Relaxed structures from a DFT study of the bcc Ta(110) / Si-terminated fluorite CoSi2(111) junction

They can include metastable forms and reference structures, such as a clean host or a free molecule. Learned potentials proposed many of the starting structures, and made any amorphous part.

The stack (20 Co, 40 Si and 40 Ta atoms), relaxed in r2SCAN under constraints:
100
Lattice="6.5599 0 0 -3.28 9.372 0 0 0 36" pbc="T T F"
Ta 1.64 0 6.5
Ta 4.92 0 6.5
Ta 0 2.343 6.5
Ta 3.28 2.343 6.5
Ta -1.64 4.686 6.5
Ta 1.64 4.686 6.5
Ta 0 7.029 6.5
Ta 3.28 7.029 6.5
Ta 0 0 8.844
Ta 3.28 0 8.844
Ta 1.64 2.343 8.844
Ta 4.92 2.343 8.844
Ta 0 4.686 8.844
Ta 3.28 4.686 8.844
Ta -1.64 7.029 8.844
Ta 1.64 7.029 8.844
Ta 1.639 0.004 11.168
Ta 4.919 0.003 11.178
Ta -0.004 2.343 11.176
Ta 3.281 2.343 11.181
Ta 1.64 4.682 11.168
Ta 4.918 4.682 11.177
Ta 0.002 7.032 11.169
Ta 3.282 7.026 11.168
Ta 3.291 0 13.501
Ta 6.536 0.011 13.488
Ta 1.633 2.343 13.506
Ta 4.911 2.344 13.54
Ta -0.024 4.675 13.488
Ta 3.291 4.687 13.501
Ta -1.634 7.033 13.492
Ta 1.645 7.027 13.492
Ta 1.62 4.762 15.726
Ta -1.661 9.297 15.728
Ta 4.906 0.08 15.885
Ta 0.075 2.344 15.884
Ta 3.151 2.343 15.942
Ta 4.905 4.606 15.885
Ta 3.306 7.008 15.857
Ta 0.025 7.052 15.856
Si 5.059 2.344 17.847
Si -1.39 6.189 17.887
Si 1.888 7.87 17.888
Si 2.062 0.702 18.015
Si 2.061 3.984 18.014
Co 6.357 0.449 18.315
Co -0.202 4.238 18.317
Co 2.998 6.023 18.445
Co -0.281 8.036 18.448
Co 3.139 2.344 18.894
Si 0.834 6.082 19.302
Si -2.446 7.977 19.302
Si 4.224 0.418 19.364
Si 0.813 2.344 19.357
Si 4.224 4.27 19.364
Si 6.33 0.465 20.808
Si -0.23 4.224 20.809
Si 3.033 6.086 20.822
Si -0.245 7.975 20.823
Si 3.037 2.344 21.072
Co 4.17 0.444 21.623
Co 0.825 2.344 21.613
Co 4.17 4.247 21.623
Co 0.848 6.096 21.569
Co -2.432 7.964 21.568
Si 1.953 0.449 22.381
Si 5.239 2.345 22.401
Si 1.953 4.24 22.381
Si -1.31 6.121 22.379
Si 1.969 7.941 22.379
Si 4.143 0.474 23.917
Si 0.863 2.348 23.917
Si 4.143 4.223 23.917
Si 0.863 6.097 23.917
Si -2.417 7.971 23.917
Co 1.964 0.474 24.679
Co 5.244 2.348 24.679
Co 1.964 4.223 24.679
Co -1.316 6.097 24.679
Co 1.964 7.971 24.679
Si 6.345 0.474 25.441
Si 3.065 2.348 25.441
Si -0.215 4.223 25.441
Si 3.065 6.097 25.441
Si -0.215 7.971 25.441
Si 1.967 0.474 26.981
Si 5.247 2.348 26.981
Si 1.967 4.223 26.981
Si -1.313 6.097 26.981
Si 1.967 7.971 26.981
Co 6.348 0.474 27.743
Co 3.068 2.348 27.743
Co -0.212 4.223 27.743
Co 3.068 6.097 27.743
Co -0.212 7.971 27.743
Si 4.169 0.474 28.505
Si 0.889 2.348 28.505
Si 4.169 4.223 28.505
Si 0.889 6.097 28.505
Si -2.391 7.971 28.505

The stack (20 Co, 40 Si and 40 Ta atoms), relaxed in r2SCAN under constraints:
100
Lattice="6.5599 0 0 -3.28 9.372 0 0 0 36" pbc="T T F"
Ta 1.64 0 6.5
Ta 4.92 0 6.5
Ta 0 2.343 6.5
Ta 3.28 2.343 6.5
Ta -1.64 4.686 6.5
Ta 1.64 4.686 6.5
Ta 0 7.029 6.5
Ta 3.28 7.029 6.5
Ta 0 0 8.844
Ta 3.28 0 8.844
Ta 1.64 2.343 8.844
Ta 4.92 2.343 8.844
Ta 0 4.686 8.844
Ta 3.28 4.686 8.844
Ta -1.64 7.029 8.844
Ta 1.64 7.029 8.844
Ta -0.006 2.343 11.164
Ta 3.289 2.343 11.155
Ta -1.636 4.688 11.177
Ta 1.636 4.689 11.168
Ta -0.004 7.032 11.183
Ta 3.277 7.024 11.183
Ta -1.644 9.368 11.168
Ta 1.644 9.369 11.176
Ta 1.6 2.344 13.453
Ta 4.957 2.343 13.487
Ta -0.008 4.702 13.523
Ta 3.282 4.694 13.499
Ta -1.649 7.034 13.515
Ta 1.629 7.023 13.513
Ta 0.004 9.363 13.498
Ta 3.273 9.355 13.519
Ta 3.186 2.34 15.605
Ta -0.017 6.939 15.847
Ta 3.265 7.12 15.837
Ta 4.864 0.077 15.909
Ta 0.024 2.348 15.915
Ta 4.851 4.61 15.922
Ta 1.698 4.713 15.856
Ta -1.584 9.344 15.858
Si 0.259 0.459 17.88
Si 0.252 4.281 17.876
Si 3.842 2.39 17.994
Si 3.73 5.95 17.986
Si 0.442 8.159 17.978
Co 1.553 2.372 18.248
Co 1.489 6.143 18.377
Co -1.796 7.97 18.381
Co 4.814 0.519 18.75
Co 4.822 4.231 18.775
Si 2.565 0.528 19.315
Si 2.564 4.218 19.32
Si -0.576 2.371 19.396
Si -0.645 6.169 19.354
Si 2.628 7.952 19.351
Si 1.529 2.373 20.813
Si 1.513 6.118 20.814
Si -1.769 8.001 20.813
Si 4.809 0.507 20.983
Si 4.808 4.24 20.998
Co 2.591 0.504 21.597
Co 2.591 4.242 21.6
Co -0.653 6.152 21.619
Co 2.625 7.969 21.615
Co -0.614 2.373 21.662
Si 0.441 0.471 22.405
Si 3.715 2.372 22.4
Si 0.442 4.275 22.407
Si 3.719 6.113 22.395
Si 0.44 8.01 22.394
Si 2.62 0.503 23.936
Si -0.66 2.377 23.936
Si 2.62 4.252 23.936
Si -0.66 6.126 23.936
Si 2.62 8 23.936
Co 0.441 0.503 24.698
Co 3.721 2.377 24.698
Co 0.441 4.252 24.698
Co 3.721 6.126 24.698
Co 0.441 8 24.698
Si 4.822 0.503 25.46
Si 1.542 2.377 25.46
Si 4.822 4.252 25.46
Si 1.542 6.126 25.46
Si -1.738 8 25.46
Si 0.444 0.503 26.999
Si 3.724 2.377 26.999
Si 0.444 4.252 26.999
Si 3.724 6.126 26.999
Si 0.444 8 26.999
Co 4.825 0.503 27.761
Co 1.545 2.377 27.761
Co 4.825 4.252 27.761
Co 1.545 6.126 27.761
Co -1.735 8 27.761
Si 2.646 0.503 28.523
Si -0.634 2.377 28.523
Si 2.646 4.252 28.523
Si -0.634 6.126 28.523
Si 2.646 8 28.523

The stack (20 Co, 40 Si and 40 Ta atoms), relaxed in r2SCAN under constraints:
100
Lattice="6.5599 0 0 -3.28 9.372 0 0 0 36" pbc="T T F"
Ta 1.64 0 6.5
Ta 4.92 0 6.5
Ta 0 2.343 6.5
Ta 3.28 2.343 6.5
Ta -1.64 4.686 6.5
Ta 1.64 4.686 6.5
Ta 0 7.029 6.5
Ta 3.28 7.029 6.5
Ta 0 0 8.844
Ta 3.28 0 8.844
Ta 1.64 2.343 8.844
Ta 4.92 2.343 8.844
Ta 0 4.686 8.844
Ta 3.28 4.686 8.844
Ta -1.64 7.029 8.844
Ta 1.64 7.029 8.844
Ta 4.919 0.004 11.168
Ta 0.001 2.347 11.167
Ta 3.282 2.347 11.177
Ta -1.64 4.686 11.18
Ta 1.644 4.687 11.175
Ta 0.002 7.025 11.168
Ta 3.282 7.026 11.177
Ta -1.641 9.369 11.168
Ta 6.555 0.003 13.491
Ta 4.908 2.342 13.499
Ta 1.664 2.354 13.487
Ta 0.007 4.686 13.506
Ta 3.288 4.686 13.539
Ta -1.651 7.029 13.5
Ta 1.662 7.019 13.487
Ta -0.006 9.368 13.491
Ta 0.02 2.267 15.726
Ta 0.02 7.105 15.729
Ta 4.896 0.022 15.856
Ta 3.294 2.424 15.884
Ta -1.509 4.685 15.939
Ta 1.563 4.686 15.886
Ta 3.294 6.948 15.883
Ta -1.664 9.35 15.856
Si 3.146 4.682 17.846
Si 3.037 0.837 17.885
Si 3.037 8.528 17.886
Si -0.416 3.043 18.014
Si -0.416 6.322 18.014
Co 1.847 2.787 18.316
Co 1.848 6.577 18.315
Co 5.209 1.003 18.445
Co -1.352 8.361 18.444
Co -1.495 4.682 18.897
Si 0.814 0.942 19.302
Si 0.813 8.421 19.301
Si 3.982 2.754 19.363
Si 0.833 4.681 19.358
Si 3.982 6.609 19.362
Si 5.176 0.939 20.822
Si 1.879 2.801 20.81
Si 1.879 6.56 20.809
Si -1.385 8.421 20.822
Si -1.383 4.68 21.075
Co 0.802 0.927 21.569
Co 4.04 2.779 21.622
Co 0.826 4.681 21.614
Co 4.04 6.579 21.621
Co 0.802 8.433 21.569
Si 2.96 0.904 22.38
Si -0.303 2.783 22.382
Si 2.971 4.679 22.403
Si -0.302 6.577 22.382
Si 2.961 8.455 22.379
Si 0.789 0.927 23.918
Si 4.069 2.801 23.918
Si 0.789 4.676 23.918
Si 4.069 6.55 23.918
Si 0.789 8.425 23.918
Co 2.968 0.927 24.68
Co -0.312 2.801 24.68
Co 2.968 4.676 24.68
Co -0.312 6.55 24.68
Co 2.968 8.425 24.68
Si 5.147 0.927 25.442
Si 1.867 2.801 25.442
Si -1.413 4.676 25.442
Si 1.867 6.55 25.442
Si -1.413 8.425 25.442
Si 2.965 0.927 26.982
Si -0.315 2.801 26.982
Si 2.965 4.676 26.982
Si -0.315 6.55 26.982
Si 2.965 8.425 26.982
Co 5.144 0.927 27.744
Co 1.864 2.801 27.744
Co -1.416 4.676 27.744
Co 1.864 6.55 27.744
Co -1.416 8.425 27.744
Si 0.763 0.927 28.506
Si 4.043 2.801 28.506
Si 0.763 4.676 28.506
Si 4.043 6.55 28.506
Si 0.763 8.425 28.506

The stack (21 Co, 42 Si and 40 Ta atoms), relaxed in r2SCAN under constraints:
103
Lattice="6.5599 0 0 -3.28 9.372 0 0 0 36" pbc="T T F"
Ta 1.64 0 6.5
Ta 4.92 0 6.5
Ta 0 2.343 6.5
Ta 3.28 2.343 6.5
Ta -1.64 4.686 6.5
Ta 1.64 4.686 6.5
Ta 0 7.029 6.5
Ta 3.28 7.029 6.5
Ta 0 0 8.844
Ta 3.28 0 8.844
Ta 1.64 2.343 8.844
Ta 4.92 2.343 8.844
Ta 0 4.686 8.844
Ta 3.28 4.686 8.844
Ta -1.64 7.029 8.844
Ta 1.64 7.029 8.844
Ta -0.001 2.34 11.143
Ta 3.284 2.342 11.149
Ta -1.64 4.71 11.169
Ta 1.642 4.703 11.162
Ta 0 7.032 11.213
Ta 3.282 7.03 11.21
Ta 1.644 9.349 11.167
Ta -1.639 9.356 11.157
Ta 1.65 2.337 13.43
Ta 4.916 2.337 13.445
Ta -0.026 4.713 13.496
Ta 3.295 4.713 13.496
Ta 0.04 9.337 13.492
Ta 3.245 9.341 13.491
Ta -1.639 7.029 13.609
Ta 1.634 7.014 13.614
Ta 0.032 2.346 15.687
Ta 3.295 2.279 15.718
Ta 1.629 4.681 15.739
Ta -1.662 9.341 15.692
Ta 4.922 4.635 15.935
Ta 1.669 9.332 16.036
Ta -0.045 6.986 16.069
Ta 3.227 6.95 16.056
Co 2.97 0.142 17.732
Si 1.548 1.968 17.653
Si 5.033 2.088 17.713
Si 3.09 3.999 17.724
Si 0.265 4.299 17.813
Si -2.821 9.108 17.941
Si 4.313 5.978 18.255
Si 1.021 7.748 18.314
Co 1.921 5.737 18.741
Co 5.202 0.292 19.125
Co 3.215 2.18 19.058
Co 5.092 3.974 19.098
Co -1.292 7.743 19.058
Si -0.225 5.838 19.859
Si 3.045 7.689 19.878
Si 3.11 0.134 20.026
Si -0.389 2.142 19.97
Si 3.035 4.142 20.082
Si 2.036 2.132 21.36
Si -1.338 4.031 21.441
Si 1.922 5.893 21.39
Si -1.331 7.729 21.404
Si 5.241 0.232 21.456
Co -0.183 2.139 22.143
Co -0.207 5.872 22.132
Co 3.054 7.723 22.134
Co 3.036 0.234 22.221
Co 3.032 4.047 22.24
Si 0.861 0.238 22.958
Si 4.168 2.135 22.959
Si 0.869 4.008 22.977
Si 4.183 5.896 22.976
Si 0.876 7.739 22.97
Si 3.066 0.259 24.495
Si -0.214 2.133 24.495
Si 3.066 4.008 24.495
Si -0.214 5.882 24.495
Si 3.066 7.756 24.495
Co 0.888 0.259 25.257
Co 4.167 2.133 25.257
Co 0.888 4.008 25.257
Co 4.167 5.882 25.257
Co 0.887 7.756 25.257
Si 5.268 0.259 26.019
Si 1.989 2.133 26.019
Si -1.291 4.008 26.019
Si 1.989 5.882 26.019
Si -1.291 7.756 26.019
Si 0.89 0.259 27.558
Si 4.17 2.133 27.558
Si 0.89 4.008 27.558
Si 4.17 5.882 27.558
Si 0.89 7.756 27.558
Co 5.271 0.259 28.32
Co 1.992 2.133 28.32
Co -1.288 4.008 28.32
Co 1.992 5.882 28.32
Co -1.288 7.756 28.32
Si 3.093 0.259 29.082
Si -0.187 2.133 29.082
Si 3.093 4.008 29.082
Si -0.187 5.882 29.082
Si 3.093 7.756 29.082

The stack (21 Co, 42 Si and 40 Ta atoms), relaxed in r2SCAN under constraints:
103
Lattice="6.5599 0 0 -3.28 9.372 0 0 0 36" pbc="T T F"
Ta 1.64 0 6.5
Ta 4.92 0 6.5
Ta 0 2.343 6.5
Ta 3.28 2.343 6.5
Ta -1.64 4.686 6.5
Ta 1.64 4.686 6.5
Ta 0 7.029 6.5
Ta 3.28 7.029 6.5
Ta 0 0 8.844
Ta 3.28 0 8.844
Ta 1.64 2.343 8.844
Ta 4.92 2.343 8.844
Ta 0 4.686 8.844
Ta 3.28 4.686 8.844
Ta -1.64 7.029 8.844
Ta 1.64 7.029 8.844
Ta 1.634 0.008 11.18
Ta -0.002 2.337 11.185
Ta 3.285 2.34 11.177
Ta -1.639 4.682 11.165
Ta 1.641 4.686 11.151
Ta -0.009 7.038 11.169
Ta 3.287 7.026 11.168
Ta 1.645 9.367 11.181
Ta 3.256 0.017 13.545
Ta 1.598 2.334 13.501
Ta 4.952 2.333 13.518
Ta -0.011 4.688 13.485
Ta 3.3 4.668 13.479
Ta -1.629 7.028 13.485
Ta 1.63 7.034 13.469
Ta -3.273 9.369 13.536
Ta 3.246 2.428 15.72
Ta 1.601 4.643 15.756
Ta 0.125 6.99 15.828
Ta 3.212 6.95 15.769
Ta 4.863 0.093 15.905
Ta -0.004 2.352 15.992
Ta -1.575 4.723 15.996
Ta -1.618 9.273 16.027
Si -1.628 6.863 17.706
Co 3.006 1.246 17.799
Si 3.054 5.127 17.753
Si 3.022 8.461 17.807
Si 4.481 2.951 17.938
Si 0.367 4.934 18.036
Si 0.396 8.494 18.037
Si 0.807 1.314 18.291
Co 1.802 3.288 18.771
Co 1.676 6.767 18.828
Co 5.239 1.045 18.895
Co -1.621 4.916 19.025
Co -1.582 8.736 19.082
Si -0.357 3.07 19.798
Si 2.919 1.197 19.949
Si -0.42 6.798 19.881
Si 2.835 4.985 20.03
Si 2.872 8.615 20.067
Si 5.094 1.173 21.326
Si 1.782 3.081 21.299
Si -1.517 4.927 21.36
Si 1.744 6.798 21.358
Si -1.506 8.683 21.4
Co 2.895 1.218 22.119
Co -0.385 3.049 22.072
Co -0.408 6.804 22.124
Co 2.854 4.94 22.186
Co 2.858 8.66 22.206
Si 0.702 1.19 22.925
Si 4 3.073 22.923
Si 0.671 4.921 22.93
Si 3.984 6.795 22.94
Si 0.672 8.696 22.933
Si 2.882 1.189 24.458
Si -0.398 3.063 24.458
Si 2.882 4.938 24.458
Si -0.398 6.812 24.458
Si 2.882 8.686 24.458
Co 0.703 1.189 25.22
Co 3.983 3.063 25.22
Co 0.703 4.938 25.22
Co 3.983 6.812 25.22
Co 0.703 8.686 25.22
Si 5.084 1.189 25.982
Si 1.804 3.063 25.982
Si -1.476 4.938 25.982
Si 1.804 6.812 25.982
Si -1.476 8.686 25.982
Si 0.706 1.189 27.522
Si 3.986 3.063 27.522
Si 0.706 4.938 27.522
Si 3.986 6.812 27.522
Si 0.706 8.686 27.522
Co 5.087 1.189 28.284
Co 1.807 3.063 28.284
Co -1.473 4.938 28.284
Co 1.807 6.812 28.284
Co -1.473 8.686 28.284
Si 2.908 1.189 29.046
Si -0.372 3.063 29.046
Si 2.908 4.938 29.046
Si -0.372 6.812 29.046
Si 2.908 8.686 29.046

The stack (21 Co, 42 Si and 40 Ta atoms), relaxed in r2SCAN under constraints:
103
Lattice="6.5599 0 0 -3.28 9.372 0 0 0 36" pbc="T T F"
Ta 1.64 0 6.5
Ta 4.92 0 6.5
Ta 0 2.343 6.5
Ta 3.28 2.343 6.5
Ta -1.64 4.686 6.5
Ta 1.64 4.686 6.5
Ta 0 7.029 6.5
Ta 3.28 7.029 6.5
Ta 0 0 8.844
Ta 3.28 0 8.844
Ta 1.64 2.343 8.844
Ta 4.92 2.343 8.844
Ta 0 4.686 8.844
Ta 3.28 4.686 8.844
Ta -1.64 7.029 8.844
Ta 1.64 7.029 8.844
Ta 0.003 2.343 11.14
Ta 3.275 2.343 11.138
Ta -1.639 4.702 11.165
Ta 1.641 4.709 11.172
Ta 0.001 7.031 11.207
Ta 3.28 7.027 11.207
Ta -1.639 9.35 11.172
Ta 1.641 9.356 11.165
Ta 1.643 2.343 13.446
Ta 4.9 2.344 13.419
Ta 0.028 4.714 13.504
Ta 3.263 4.721 13.498
Ta -3.252 9.345 13.505
Ta -0.017 9.338 13.497
Ta -1.634 7.022 13.601
Ta 1.647 7.037 13.601
Ta -0.037 2.344 15.677
Ta 3.298 2.344 15.707
Ta -1.626 4.737 15.732
Ta 1.654 9.323 15.732
Ta 1.638 0.04 15.978
Ta 1.639 4.648 15.98
Ta 0.045 7.025 16.05
Ta 3.324 7.037 16.051
Si 1.512 2.344 17.676
Co 5.134 2.344 17.665
Si 3.544 0.641 17.774
Si 3.545 4.047 17.774
Si 6.157 0.308 17.898
Si -0.403 4.381 17.898
Si 2.179 6.138 18.208
Si -1.101 7.923 18.207
Co -2.038 5.977 18.752
Co 1.242 8.083 18.751
Co 1.406 0.481 19.085
Co 1.406 4.208 19.085
Co 3.169 2.344 19.241
Si 0.051 2.344 19.719
Si 0.16 6.105 19.756
Si 3.44 7.957 19.756
Si 3.426 0.281 20.06
Si 3.426 4.406 20.06
Si -2.012 6.129 21.32
Si 1.268 7.93 21.319
Si 1.218 0.463 21.374
Si 4.429 2.343 21.353
Si 1.218 4.223 21.373
Co 0.064 2.343 22.012
Co 0.124 6.108 22.045
Co 3.403 7.95 22.045
Co 3.425 0.435 22.197
Co 3.425 4.251 22.198
Si 5.606 0.455 22.901
Si 2.262 2.343 22.896
Si -0.953 4.23 22.902
Si 2.286 6.111 22.911
Si -0.994 7.947 22.911
Si 3.389 0.465 24.432
Si 0.11 2.339 24.432
Si 3.389 4.214 24.432
Si 0.11 6.088 24.432
Si 3.389 7.963 24.432
Co 5.568 0.465 25.194
Co 2.288 2.339 25.194
Co -0.992 4.214 25.194
Co 2.288 6.088 25.194
Co -0.992 7.963 25.194
Si 1.187 0.465 25.956
Si 4.467 2.339 25.956
Si 1.187 4.214 25.956
Si -2.093 6.088 25.956
Si 1.187 7.963 25.956
Si 5.565 0.465 27.496
Si 2.285 2.339 27.496
Si -0.994 4.214 27.496
Si 2.285 6.088 27.496
Si -0.995 7.963 27.496
Co 1.184 0.465 28.258
Co 4.464 2.339 28.258
Co 1.184 4.214 28.258
Co -2.096 6.088 28.258
Co 1.184 7.963 28.258
Si 3.363 0.465 29.02
Si 0.083 2.339 29.02
Si 3.363 4.214 29.02
Si 0.083 6.088 29.02
Si 3.363 7.963 29.02

One of the parted halves (40 Ta atoms), relaxed in r2SCAN with the first 16 atoms held:
40
Lattice="6.5599 0 0 -3.28 9.372 0 0 0 36" pbc="T T F"
Ta 1.64 0 6.5
Ta 4.92 0 6.5
Ta 0 2.343 6.5
Ta 3.28 2.343 6.5
Ta -1.64 4.686 6.5
Ta 1.64 4.686 6.5
Ta 0 7.029 6.5
Ta 3.28 7.029 6.5
Ta 0 0 8.844
Ta 3.28 0 8.844
Ta 1.64 2.343 8.844
Ta 4.92 2.343 8.844
Ta 0 4.686 8.844
Ta 3.28 4.686 8.844
Ta -1.64 7.029 8.844
Ta 1.64 7.029 8.844
Ta 1.64 0 11.167
Ta 4.92 0 11.167
Ta 0 2.343 11.167
Ta 3.28 2.343 11.167
Ta -1.64 4.686 11.167
Ta 1.64 4.686 11.167
Ta -0.001 7.029 11.167
Ta 3.28 7.029 11.167
Ta 0 0 13.51
Ta 3.28 0 13.51
Ta 1.64 2.342 13.509
Ta 4.92 2.343 13.51
Ta 0 4.686 13.509
Ta 3.28 4.686 13.51
Ta -1.64 7.029 13.51
Ta 1.64 7.028 13.509
Ta 1.64 0.001 15.747
Ta 4.92 0.001 15.747
Ta 0 2.342 15.746
Ta 3.279 2.342 15.746
Ta -1.64 4.687 15.747
Ta 1.639 4.687 15.747
Ta 0 7.028 15.746
Ta 3.279 7.027 15.746

One of the parted halves (20 Co and 40 Si atoms), relaxed in r2SCAN with the first 30 atoms held:
60
Lattice="6.5599 0 0 -3.28 9.372 0 0 0 36" pbc="T T F"
Si 0.789 0.927 23.918
Si 4.069 2.801 23.918
Si 0.789 4.676 23.918
Si 4.069 6.55 23.918
Si 0.789 8.425 23.918
Co 2.968 0.927 24.68
Co -0.312 2.801 24.68
Co 2.968 4.676 24.68
Co -0.312 6.55 24.68
Co 2.968 8.425 24.68
Si 5.147 0.927 25.442
Si 1.867 2.801 25.442
Si -1.413 4.676 25.442
Si 1.867 6.55 25.442
Si -1.413 8.425 25.442
Si 2.965 0.927 26.982
Si -0.315 2.801 26.982
Si 2.965 4.676 26.982
Si -0.315 6.55 26.982
Si 2.965 8.425 26.982
Co 5.144 0.927 27.744
Co 1.864 2.801 27.744
Co -1.416 4.676 27.744
Co 1.864 6.55 27.744
Co -1.416 8.425 27.744
Si 0.763 0.927 28.506
Si 4.043 2.801 28.506
Si 0.763 4.676 28.506
Si 4.043 6.55 28.506
Si 0.763 8.425 28.506
Si 2.988 0.934 17.932
Si -0.292 2.809 17.931
Si 2.988 4.684 17.931
Si -0.293 6.559 17.931
Si 2.987 8.433 17.932
Co 5.168 0.934 18.578
Co 1.889 2.808 18.577
Co -1.391 4.682 18.576
Co 1.888 6.557 18.577
Co -1.392 8.431 18.577
Si 0.79 0.933 19.324
Si 4.07 2.808 19.324
Si 0.79 4.681 19.324
Si 4.069 6.556 19.324
Si 0.79 8.431 19.324
Si 5.173 0.934 20.862
Si 1.893 2.809 20.861
Si -1.387 4.683 20.86
Si 1.893 6.557 20.861
Si -1.387 8.432 20.861
Co 0.792 0.935 21.625
Co 4.072 2.809 21.626
Co 0.792 4.683 21.626
Co 4.072 6.557 21.626
Co 0.792 8.432 21.626
Si 2.971 0.934 22.363
Si -0.309 2.808 22.364
Si 2.97 4.682 22.363
Si -0.31 6.557 22.364
Si 2.97 8.431 22.363
